Relaxed structures from a DFT study of a neutral N atom on Si's site in H-covered Si(001)-2×1

They can include metastable forms, forms that only their symmetry keeps from distorting, and reference structures, such as a clean host or a free molecule. Many lattices were held, and may come from another functional. Learned potentials proposed many of the starting structures, and made any amorphous part.

A slab (48 H, 1 N and 223 Si atoms, net moment 1 μB), relaxed in r2SCAN+rVV10 with the first 64 atoms held:
272
Lattice="15.3748 0 0 0 15.3748 0 0 0 32.5" pbc="T T F"
H 1.133 1.922 6
H 2.711 1.922 6
H 4.977 1.922 6
H 6.554 1.922 6
H 8.82 1.922 6
H 10.398 1.922 6
H 12.664 1.922 6
H 14.242 1.922 6
H 1.133 5.766 6
H 2.711 5.766 6
H 4.977 5.766 6
H 6.554 5.766 6
H 8.82 5.766 6
H 10.398 5.766 6
H 12.664 5.766 6
H 14.242 5.766 6
H 1.133 9.609 6
H 2.711 9.609 6
H 4.977 9.609 6
H 6.554 9.609 6
H 8.82 9.609 6
H 10.398 9.609 6
H 12.664 9.609 6
H 14.242 9.609 6
H 1.133 13.453 6
H 2.711 13.453 6
H 4.977 13.453 6
H 6.554 13.453 6
H 8.82 13.453 6
H 10.398 13.453 6
H 12.664 13.453 6
H 14.242 13.453 6
Si 0 1.922 6.968
Si 3.844 1.922 6.968
Si 7.687 1.922 6.968
Si 11.531 1.922 6.968
Si 0 5.766 6.968
Si 3.844 5.766 6.968
Si 7.687 5.766 6.968
Si 11.531 5.766 6.968
Si 0 9.609 6.968
Si 3.844 9.609 6.968
Si 7.687 9.609 6.968
Si 11.531 9.609 6.968
Si 0 13.453 6.968
Si 3.844 13.453 6.968
Si 7.687 13.453 6.968
Si 11.531 13.453 6.968
Si 0 0 8.327
Si 3.844 0 8.327
Si 7.687 0 8.327
Si 11.531 0 8.327
Si 0 3.844 8.327
Si 3.844 3.844 8.327
Si 7.687 3.844 8.327
Si 11.531 3.844 8.327
Si 0 7.687 8.327
Si 3.844 7.687 8.327
Si 7.687 7.687 8.327
Si 11.531 7.687 8.327
Si 0 11.531 8.327
Si 3.844 11.531 8.327
Si 7.687 11.531 8.327
Si 11.531 11.531 8.327
Si 5.766 -0.001 9.687
Si 9.609 -0.001 9.678
Si 1.922 3.842 9.679
Si 5.766 3.843 9.686
Si 9.609 3.843 9.678
Si 13.452 3.842 9.686
Si 1.922 7.688 9.679
Si 5.766 7.688 9.686
Si 9.609 7.688 9.678
Si 13.452 7.689 9.686
Si 1.923 11.533 9.68
Si 5.766 11.532 9.687
Si 9.609 11.532 9.678
Si 13.451 11.535 9.687
Si 1.923 15.373 9.68
Si 13.451 15.371 9.687
Si 1.923 1.92 11.033
Si 5.769 1.92 11.045
Si 9.609 1.921 11.03
Si 13.451 1.917 11.043
Si 1.922 5.765 11.031
Si 5.767 5.765 11.044
Si 9.609 5.765 11.029
Si 13.45 5.766 11.044
Si 1.923 9.611 11.033
Si 5.769 9.611 11.045
Si 9.609 9.61 11.03
Si 13.452 9.614 11.043
Si 1.924 13.453 11.038
Si 5.769 13.453 11.049
Si 9.607 13.453 11.031
Si 13.446 13.453 11.055
Si 0.006 1.916 12.392
Si 3.84 1.919 12.395
Si 7.699 1.92 12.396
Si 11.522 1.919 12.393
Si 0.005 5.765 12.392
Si 3.838 5.765 12.394
Si 7.697 5.765 12.394
Si 11.52 5.766 12.394
Si 0.006 9.614 12.392
Si 3.84 9.611 12.395
Si 7.699 9.61 12.396
Si 11.522 9.613 12.393
Si 0.007 13.452 12.399
Si 3.842 13.452 12.402
Si 7.699 13.452 12.401
Si 11.509 13.453 12.408
Si 0.005 3.839 13.744
Si 3.834 3.842 13.749
Si 11.516 3.84 13.747
Si 0.005 7.691 13.744
Si 3.834 7.689 13.749
Si 11.516 7.692 13.747
Si 3.842 0.001 13.759
Si 7.706 0 13.759
Si 11.505 0.005 13.763
Si 7.702 3.842 13.751
Si 7.702 7.687 13.751
Si 0.013 11.532 13.758
Si 3.842 11.529 13.759
Si 7.706 11.529 13.759
Si 11.505 11.526 13.763
Si 0.012 15.373 13.758
Si 5.779 0.002 15.094
Si 1.916 3.837 15.119
Si 5.769 3.843 15.082
Si 9.611 3.84 15.135
Si 13.447 3.84 15.079
Si 1.916 7.693 15.119
Si 5.769 7.686 15.082
Si 9.611 7.69 15.135
Si 13.447 7.69 15.078
Si 1.93 11.532 15.137
Si 5.779 11.527 15.094
Si 13.445 11.535 15.082
Si 1.93 15.373 15.136
Si 13.444 15.369 15.082
Si 9.6 0.014 15.165
Si 9.6 11.516 15.165
Si 5.776 1.929 16.44
Si 13.433 1.916 16.423
Si 5.767 5.765 16.425
Si 13.443 5.765 16.421
Si 5.776 9.601 16.44
Si 13.433 9.614 16.423
Si 5.789 13.452 16.437
Si 13.457 13.452 16.437
Si 1.921 1.923 16.497
Si 9.585 1.946 16.542
Si 1.903 5.765 16.468
Si 9.621 5.765 16.489
Si 1.921 9.606 16.497
Si 9.585 9.584 16.542
Si 1.944 13.452 16.507
Si 9.625 13.452 16.516
Si 3.888 1.919 17.815
Si 11.561 1.927 17.84
Si 15.324 1.906 17.798
Si 3.855 5.764 17.778
Si 7.669 5.764 17.803
Si 11.568 5.764 17.827
Si 15.329 5.765 17.801
Si 3.888 9.61 17.815
Si 11.561 9.602 17.84
Si 15.324 9.623 17.798
Si 3.911 13.452 17.832
Si 7.671 13.452 17.835
Si 11.583 13.452 17.845
Si 15.353 13.452 17.815
Si 7.621 1.974 17.891
Si 7.621 9.555 17.891
Si 15.287 3.826 19.136
Si 3.882 3.857 19.144
Si 3.882 7.672 19.144
Si 15.287 7.703 19.136
Si 3.928 0.008 19.18
Si 7.663 0.01 19.185
Si 11.603 0.006 19.201
Si 11.566 3.852 19.197
Si 11.566 7.677 19.197
Si 3.927 11.521 19.18
Si 7.663 11.519 19.185
Si 11.603 11.523 19.2
Si 15.344 11.534 19.171
Si 15.344 15.37 19.171
Si 7.587 3.936 19.262
Si 7.587 7.593 19.262
Si 1.89 3.816 20.348
Si 1.89 7.713 20.348
Si 1.947 11.537 20.417
Si 1.947 15.367 20.418
Si 9.63 0.009 20.453
Si 9.599 3.868 20.47
Si 9.599 7.66 20.469
Si 9.63 11.52 20.453
Si 13.491 0.002 20.649
Si 5.806 0.068 20.635
Si 13.455 3.844 20.637
Si 13.455 7.685 20.637
Si 5.806 11.46 20.635
Si 13.491 11.528 20.649
Si 5.651 4.163 20.7
Si 5.652 7.366 20.7
N 5.308 5.765 21.539
Si 1.886 5.764 21.592
Si 1.967 1.922 21.713
Si 1.967 9.607 21.713
Si 1.951 13.451 21.748
Si 9.646 1.937 21.772
Si 9.642 5.764 21.826
Si 9.646 9.592 21.772
Si 9.632 13.452 21.761
Si 13.517 1.93 22.043
Si 5.82 2.077 22.005
Si 13.492 5.764 22.033
Si 5.82 9.451 22.006
Si 13.517 9.6 22.042
Si 5.798 13.451 22.011
Si 13.487 13.452 22.046
Si 3.914 5.764 22.732
Si 3.801 1.909 23.192
Si 0.189 5.764 23.192
Si 3.8 9.619 23.193
Si 3.772 13.452 23.24
Si 0.204 1.947 23.259
Si 11.475 1.915 23.257
Si 7.842 1.963 23.275
Si 11.482 5.765 23.296
Si 0.204 9.582 23.259
Si 7.842 9.565 23.275
Si 11.475 9.615 23.257
Si 0.157 13.452 23.268
Si 7.818 13.452 23.254
Si 11.441 13.452 23.263
Si 7.97 5.764 23.464
Si 3.359 3.959 24.204
Si 3.357 7.569 24.205
Si 0.941 3.898 24.387
Si 0.939 7.63 24.387
Si 0.786 0.011 24.47
Si 3.19 0.011 24.453
Si 8.415 0.008 24.462
Si 10.825 0.002 24.472
Si 10.928 3.82 24.515
Si 10.928 7.71 24.515
Si 0.786 11.518 24.47
Si 3.19 11.518 24.453
Si 8.415 11.521 24.462
Si 10.825 11.527 24.472
Si 8.528 3.8 24.59
Si 8.529 7.729 24.59
H 3.97 4.113 25.559
H 3.968 7.415 25.559
H 3.746 0.025 25.838
H 0.541 3.928 25.826
H 0.539 7.602 25.825
H 3.745 11.505 25.838
H 0.265 0.022 25.868
H 7.884 0.008 25.857
H 11.349 0.003 25.87
H 11.52 3.801 25.886
H 11.52 7.729 25.885
H 0.265 11.508 25.869
H 7.884 11.52 25.857
H 11.349 11.526 25.87
H 8.011 3.744 25.988
H 8.012 7.785 25.988

A slab (48 H, 1 N and 223 Si atoms, net moment 1 μB), relaxed in r2SCAN+rVV10 with the first 64 atoms held:
272
Lattice="15.3748 0 0 0 15.3748 0 0 0 32.5" pbc="T T F"
H 1.133 1.922 6
H 2.711 1.922 6
H 4.977 1.922 6
H 6.554 1.922 6
H 8.82 1.922 6
H 10.398 1.922 6
H 12.664 1.922 6
H 14.242 1.922 6
H 1.133 5.766 6
H 2.711 5.766 6
H 4.977 5.766 6
H 6.554 5.766 6
H 8.82 5.766 6
H 10.398 5.766 6
H 12.664 5.766 6
H 14.242 5.766 6
H 1.133 9.609 6
H 2.711 9.609 6
H 4.977 9.609 6
H 6.554 9.609 6
H 8.82 9.609 6
H 10.398 9.609 6
H 12.664 9.609 6
H 14.242 9.609 6
H 1.133 13.453 6
H 2.711 13.453 6
H 4.977 13.453 6
H 6.554 13.453 6
H 8.82 13.453 6
H 10.398 13.453 6
H 12.664 13.453 6
H 14.242 13.453 6
Si 0 1.922 6.968
Si 3.844 1.922 6.968
Si 7.687 1.922 6.968
Si 11.531 1.922 6.968
Si 0 5.766 6.968
Si 3.844 5.766 6.968
Si 7.687 5.766 6.968
Si 11.531 5.766 6.968
Si 0 9.609 6.968
Si 3.844 9.609 6.968
Si 7.687 9.609 6.968
Si 11.531 9.609 6.968
Si 0 13.453 6.968
Si 3.844 13.453 6.968
Si 7.687 13.453 6.968
Si 11.531 13.453 6.968
Si 0 0 8.327
Si 3.844 0 8.327
Si 7.687 0 8.327
Si 11.531 0 8.327
Si 0 3.844 8.327
Si 3.844 3.844 8.327
Si 7.687 3.844 8.327
Si 11.531 3.844 8.327
Si 0 7.687 8.327
Si 3.844 7.687 8.327
Si 7.687 7.687 8.327
Si 11.531 7.687 8.327
Si 0 11.531 8.327
Si 3.844 11.531 8.327
Si 7.687 11.531 8.327
Si 11.531 11.531 8.327
Si 5.766 0 9.685
Si 9.609 -0.001 9.68
Si 13.452 -0.001 9.685
Si 1.922 3.843 9.681
Si 5.766 3.843 9.685
Si 9.609 3.844 9.679
Si 13.453 3.843 9.685
Si 1.922 7.688 9.681
Si 5.766 7.688 9.685
Si 9.609 7.688 9.679
Si 13.453 7.688 9.685
Si 1.922 11.535 9.683
Si 5.766 11.532 9.685
Si 9.609 11.532 9.68
Si 13.452 11.531 9.685
Si 1.922 15.371 9.683
Si 1.922 1.92 11.034
Si 5.768 1.921 11.043
Si 9.61 1.922 11.032
Si 13.452 1.921 11.043
Si 1.922 5.766 11.035
Si 5.767 5.766 11.043
Si 9.61 5.766 11.031
Si 13.452 5.765 11.043
Si 1.922 9.612 11.034
Si 5.767 9.61 11.043
Si 9.609 9.61 11.032
Si 13.451 9.61 11.043
Si 1.922 13.453 11.049
Si 5.769 13.453 11.045
Si 9.609 13.453 11.036
Si 13.45 13.453 11.045
Si 0.005 1.919 12.394
Si 3.84 1.92 12.394
Si 7.696 1.921 12.395
Si 11.524 1.922 12.395
Si 0.004 5.765 12.395
Si 3.84 5.766 12.396
Si 7.695 5.765 12.394
Si 11.524 5.766 12.394
Si 0.004 9.611 12.394
Si 3.84 9.612 12.395
Si 7.695 9.609 12.395
Si 11.523 9.61 12.395
Si 3.848 13.453 12.406
Si 7.695 13.453 12.4
Si 11.524 13.453 12.4
Si 15.371 13.453 12.406
Si 0.008 3.84 13.75
Si 3.837 3.841 13.75
Si 0.008 7.69 13.749
Si 3.846 0.005 13.762
Si 7.7 0.002 13.757
Si 11.519 0.003 13.756
Si 15.373 0.004 13.762
Si 7.699 3.844 13.751
Si 11.52 3.844 13.751
Si 3.837 7.691 13.75
Si 7.699 7.687 13.751
Si 11.52 7.687 13.751
Si -0.001 11.526 13.762
Si 3.846 11.527 13.762
Si 7.701 11.528 13.757
Si 11.519 11.528 13.757
Si 5.78 0.013 15.108
Si 9.61 0.002 15.138
Si 13.439 0.013 15.107
Si 1.922 3.84 15.122
Si 5.768 3.842 15.087
Si 9.61 3.845 15.131
Si 13.451 3.841 15.087
Si 1.922 7.691 15.122
Si 5.768 7.689 15.088
Si 9.61 7.686 15.131
Si 13.451 7.689 15.087
Si 1.923 11.535 15.122
Si 5.78 11.518 15.108
Si 9.61 11.528 15.138
Si 13.439 11.518 15.107
Si 1.922 15.37 15.122
Si 5.763 5.765 16.427
Si 13.456 5.765 16.427
Si 5.772 13.453 16.44
Si 13.447 13.453 16.439
Si 1.922 1.914 16.481
Si 5.789 1.941 16.465
Si 9.609 1.927 16.504
Si 13.43 1.941 16.465
Si 1.922 5.765 16.479
Si 9.61 5.765 16.499
Si 1.922 9.617 16.482
Si 5.79 9.59 16.466
Si 9.609 9.603 16.504
Si 13.43 9.59 16.465
Si 1.923 13.452 16.492
Si 9.61 13.453 16.501
Si 3.871 1.916 17.811
Si 15.348 1.916 17.811
Si 3.87 5.765 17.806
Si 7.647 5.766 17.816
Si 11.572 5.765 17.816
Si 15.349 5.765 17.806
Si 3.872 9.615 17.811
Si 15.348 9.615 17.811
Si 3.877 13.452 17.817
Si 7.659 13.453 17.83
Si 11.56 13.452 17.83
Si 15.343 13.453 17.816
Si 7.69 1.954 17.869
Si 11.53 1.953 17.868
Si 7.69 9.576 17.869
Si 11.53 9.577 17.867
Si 7.646 0.005 19.186
Si 11.574 0.004 19.186
Si 3.874 3.838 19.153
Si 15.344 3.839 19.153
Si 7.683 3.899 19.237
Si 11.536 3.899 19.236
Si 7.682 7.632 19.238
Si 11.536 7.632 19.236
Si 3.875 7.692 19.152
Si 15.344 7.692 19.153
Si 3.891 11.532 19.174
Si 7.646 11.526 19.186
Si 11.574 11.526 19.185
Si 15.329 11.533 19.173
Si 3.891 15.373 19.173
Si 15.33 15.372 19.173
Si 9.61 0.032 20.444
Si 1.922 3.845 20.431
Si 1.922 7.685 20.43
Si 1.923 11.532 20.431
Si 9.61 11.501 20.443
Si 1.923 15.372 20.431
Si 5.763 -0.002 20.628
Si 5.745 3.834 20.587
Si 13.473 3.834 20.586
Si 9.61 4.09 20.594
Si 9.61 7.442 20.594
Si 5.745 7.696 20.587
Si 13.474 7.696 20.586
Si 5.763 11.533 20.628
Si 13.457 11.533 20.626
Si 13.457 15.372 20.626
N 9.612 5.763 21.622
Si 1.923 1.921 21.747
Si 9.609 2.01 21.73
Si 9.61 9.523 21.729
Si 1.923 9.609 21.747
Si 1.923 5.765 21.754
Si 1.924 13.452 21.753
Si 9.611 13.453 21.755
Si 5.817 5.765 21.924
Si 13.403 5.765 21.923
Si 5.758 1.928 22.006
Si 13.462 1.927 22.003
Si 5.758 9.603 22.005
Si 13.462 9.604 22.003
Si 5.767 13.453 22.027
Si 13.453 13.452 22.027
Si 8.053 5.764 22.81
Si 11.168 5.765 22.81
Si 0.113 1.922 23.246
Si 3.732 1.924 23.247
Si 7.796 1.925 23.22
Si 11.424 1.925 23.218
Si 0.066 5.764 23.236
Si 3.779 5.765 23.237
Si 0.113 9.607 23.246
Si 3.732 9.607 23.247
Si 7.797 9.606 23.218
Si 11.424 9.607 23.218
Si 0.114 13.452 23.253
Si 3.732 13.452 23.254
Si 7.803 13.453 23.257
Si 11.419 13.453 23.257
Si 8.428 3.932 24.239
Si 10.793 3.932 24.238
Si 8.428 7.599 24.236
Si 10.793 7.6 24.236
Si 0.72 0.002 24.468
Si 3.126 0.003 24.468
Si 8.409 0.015 24.458
Si 10.812 0.016 24.457
Si 0.716 3.853 24.453
Si 3.127 3.854 24.454
Si 0.716 7.676 24.453
Si 3.127 7.676 24.454
Si 0.72 11.527 24.468
Si 3.125 11.527 24.468
Si 8.409 11.516 24.457
Si 10.811 11.516 24.457
H 7.814 4.244 25.563
H 11.409 4.244 25.561
H 7.813 7.287 25.559
H 11.407 7.288 25.56
H 11.349 0.032 25.85
H 7.872 11.5 25.85
H 11.349 11.499 25.85
H 0.184 0.006 25.86
H 3.661 0.006 25.862
H 7.872 0.03 25.85
H 0.194 3.847 25.852
H 3.648 3.848 25.853
H 0.194 7.682 25.851
H 3.648 7.682 25.853
H 0.184 11.523 25.861
H 3.661 11.523 25.862

A slab (48 H, 1 N and 223 Si atoms, net moment 1 μB), relaxed in r2SCAN+rVV10 with the first 64 atoms held:
272
Lattice="15.3748 0 0 0 15.3748 0 0 0 32.5" pbc="T T F"
H 1.133 1.922 6
H 2.711 1.922 6
H 4.977 1.922 6
H 6.554 1.922 6
H 8.82 1.922 6
H 10.398 1.922 6
H 12.664 1.922 6
H 14.242 1.922 6
H 1.133 5.766 6
H 2.711 5.766 6
H 4.977 5.766 6
H 6.554 5.766 6
H 8.82 5.766 6
H 10.398 5.766 6
H 12.664 5.766 6
H 14.242 5.766 6
H 1.133 9.609 6
H 2.711 9.609 6
H 4.977 9.609 6
H 6.554 9.609 6
H 8.82 9.609 6
H 10.398 9.609 6
H 12.664 9.609 6
H 14.242 9.609 6
H 1.133 13.453 6
H 2.711 13.453 6
H 4.977 13.453 6
H 6.554 13.453 6
H 8.82 13.453 6
H 10.398 13.453 6
H 12.664 13.453 6
H 14.242 13.453 6
Si 0 1.922 6.968
Si 3.844 1.922 6.968
Si 7.687 1.922 6.968
Si 11.531 1.922 6.968
Si 0 5.766 6.968
Si 3.844 5.766 6.968
Si 7.687 5.766 6.968
Si 11.531 5.766 6.968
Si 0 9.609 6.968
Si 3.844 9.609 6.968
Si 7.687 9.609 6.968
Si 11.531 9.609 6.968
Si 0 13.453 6.968
Si 3.844 13.453 6.968
Si 7.687 13.453 6.968
Si 11.531 13.453 6.968
Si 0 0 8.327
Si 3.844 0 8.327
Si 7.687 0 8.327
Si 11.531 0 8.327
Si 0 3.844 8.327
Si 3.844 3.844 8.327
Si 7.687 3.844 8.327
Si 11.531 3.844 8.327
Si 0 7.687 8.327
Si 3.844 7.687 8.327
Si 7.687 7.687 8.327
Si 11.531 7.687 8.327
Si 0 11.531 8.327
Si 3.844 11.531 8.327
Si 7.687 11.531 8.327
Si 11.531 11.531 8.327
Si 5.765 -0.001 9.686
Si 1.923 3.842 9.68
Si 5.765 3.843 9.685
Si 9.609 3.842 9.678
Si 13.452 3.843 9.685
Si 1.923 7.689 9.68
Si 5.765 7.688 9.685
Si 9.609 7.688 9.678
Si 13.452 7.688 9.685
Si 1.924 11.536 9.682
Si 5.766 11.532 9.685
Si 9.608 11.533 9.679
Si 13.452 11.533 9.686
Si 1.924 15.37 9.682
Si 9.608 15.373 9.68
Si 13.452 15.373 9.686
Si 1.924 1.917 11.032
Si 5.765 1.921 11.043
Si 9.607 1.92 11.031
Si 13.451 1.92 11.044
Si 1.925 5.766 11.032
Si 5.766 5.766 11.042
Si 9.608 5.765 11.03
Si 13.452 5.765 11.042
Si 1.924 9.614 11.032
Si 5.766 9.611 11.043
Si 9.607 9.611 11.032
Si 13.451 9.611 11.044
Si 1.929 13.453 11.048
Si 5.767 13.453 11.047
Si 9.606 13.453 11.037
Si 13.451 13.453 11.049
Si 0.008 1.917 12.391
Si 3.839 1.918 12.396
Si 7.692 1.921 12.395
Si 11.52 1.92 12.393
Si 0.008 5.765 12.39
Si 3.84 5.766 12.396
Si 7.693 5.765 12.393
Si 11.522 5.766 12.391
Si 0.008 9.614 12.391
Si 3.839 9.614 12.396
Si 7.693 9.61 12.396
Si 11.521 9.612 12.393
Si 0.005 13.453 12.401
Si 3.852 13.453 12.415
Si 7.69 13.453 12.402
Si 11.519 13.453 12.401
Si 0.015 3.84 13.742
Si 3.835 3.84 13.749
Si 11.516 3.843 13.746
Si 0.014 7.691 13.742
Si 3.835 7.693 13.749
Si 11.516 7.689 13.746
Si 0.007 0.001 13.758
Si 3.849 0.007 13.772
Si 7.693 0.002 13.759
Si 11.513 0.002 13.758
Si 7.696 3.843 13.75
Si 7.696 7.687 13.75
Si 0.007 11.53 13.757
Si 3.848 11.525 13.772
Si 7.694 11.528 13.759
Si 11.513 11.53 13.758
Si 1.925 -0.001 15.132
Si 5.781 0.018 15.123
Si 9.6 0.003 15.14
Si 13.444 0.001 15.092
Si 1.923 3.842 15.125
Si 5.765 3.84 15.088
Si 9.605 3.844 15.129
Si 13.455 3.838 15.069
Si 1.923 7.691 15.125
Si 5.765 7.691 15.087
Si 9.606 7.686 15.129
Si 13.454 7.693 15.069
Si 1.924 11.533 15.131
Si 5.781 11.514 15.123
Si 9.6 11.528 15.14
Si 13.444 11.53 15.092
Si 13.444 1.928 16.434
Si 5.749 5.766 16.422
Si 13.464 5.765 16.4
Si 13.444 9.603 16.433
Si 13.44 13.453 16.44
Si 1.927 1.922 16.493
Si 9.6 1.929 16.505
Si 5.791 1.951 16.482
Si 1.923 5.766 16.485
Si 9.606 5.765 16.494
Si 1.927 9.611 16.492
Si 5.791 9.58 16.481
Si 9.601 9.602 16.505
Si 1.917 13.453 16.499
Si 5.767 13.453 16.451
Si 9.598 13.453 16.504
Si 3.875 1.929 17.834
Si 11.549 1.927 17.824
Si 15.341 1.914 17.805
Si 3.87 5.765 17.82
Si 7.632 5.765 17.803
Si 11.585 5.765 17.784
Si 15.342 5.766 17.8
Si 3.875 9.602 17.834
Si 11.549 9.604 17.824
Si 15.341 9.618 17.805
Si 3.87 13.453 17.827
Si 7.652 13.453 17.844
Si 11.547 13.452 17.829
Si 15.333 13.453 17.822
Si 7.688 1.972 17.894
Si 7.688 9.559 17.894
Si 15.334 3.837 19.145
Si 15.334 7.695 19.144
Si 3.878 0.001 19.183
Si 7.633 0.013 19.197
Si 11.563 0.007 19.178
Si 15.315 0.001 19.175
Si 3.885 3.853 19.189
Si 11.572 3.863 19.161
Si 3.886 7.677 19.188
Si 11.573 7.666 19.161
Si 3.879 11.53 19.183
Si 7.633 11.518 19.196
Si 11.563 11.524 19.178
Si 15.315 11.53 19.175
Si 7.683 3.933 19.263
Si 7.683 7.598 19.262
Si 1.906 0.001 20.437
Si 9.601 0.067 20.444
Si 1.902 3.847 20.432
Si 1.903 7.685 20.432
Si 1.907 11.53 20.436
Si 9.602 11.462 20.444
Si 9.684 4.173 20.516
Si 9.685 7.357 20.516
Si 5.747 0.003 20.64
Si 13.437 0.001 20.626
Si 13.462 3.84 20.58
Si 13.462 7.691 20.58
Si 5.748 11.528 20.64
Si 13.438 11.529 20.626
Si 5.755 3.858 20.651
Si 5.755 7.672 20.651
N 9.949 5.765 21.353
Si 9.598 2.079 21.726
Si 9.598 9.451 21.726
Si 9.604 13.452 21.745
Si 1.895 1.925 21.752
Si 1.809 5.766 21.75
Si 1.896 9.606 21.752
Si 1.907 13.453 21.755
Si 13.364 5.765 21.94
Si 5.731 1.928 22.031
Si 13.43 1.935 22
Si 5.731 9.602 22.03
Si 13.43 9.595 22
Si 5.749 13.453 22.034
Si 13.437 13.453 22.02
Si 5.66 5.765 22.053
Si 11.099 5.765 22.736
Si 0.077 1.919 23.242
Si 7.781 1.933 23.219
Si 11.396 1.947 23.23
Si 3.612 5.765 23.242
Si 0.077 9.611 23.241
Si 7.781 9.598 23.218
Si 11.396 9.584 23.231
Si 0.093 13.452 23.25
Si 7.793 13.453 23.246
Si 3.694 1.932 23.264
Si 15.364 5.765 23.253
Si 3.694 9.599 23.264
Si 3.711 13.452 23.262
Si 11.407 13.453 23.253
Si 7.371 5.765 23.638
Si 10.713 3.964 24.213
Si 10.712 7.566 24.214
Si 8.4 0.014 24.441
Si 8.399 11.516 24.441
Si 0.689 0.002 24.467
Si 3.095 0.003 24.475
Si 10.8 0.02 24.453
Si 0.642 3.845 24.464
Si 3.048 3.849 24.476
Si 8.344 3.825 24.48
Si 0.642 7.685 24.464
Si 3.049 7.681 24.476
Si 8.344 7.706 24.48
Si 0.689 11.528 24.467
Si 3.095 11.528 24.475
Si 10.8 11.511 24.453
H 11.394 4.35 25.485
H 11.393 7.18 25.486
H 7.856 0.042 25.831
H 11.331 0.032 25.847
H 7.855 11.488 25.831
H 11.331 11.5 25.848
H 0.149 0.003 25.858
H 3.625 0.006 25.87
H 8.009 3.691 25.931
H 0.102 3.827 25.856
H 3.58 3.87 25.871
H 0.102 7.704 25.856
H 3.58 7.662 25.871
H 8.009 7.84 25.93
H 0.149 11.527 25.858
H 3.624 11.525 25.87
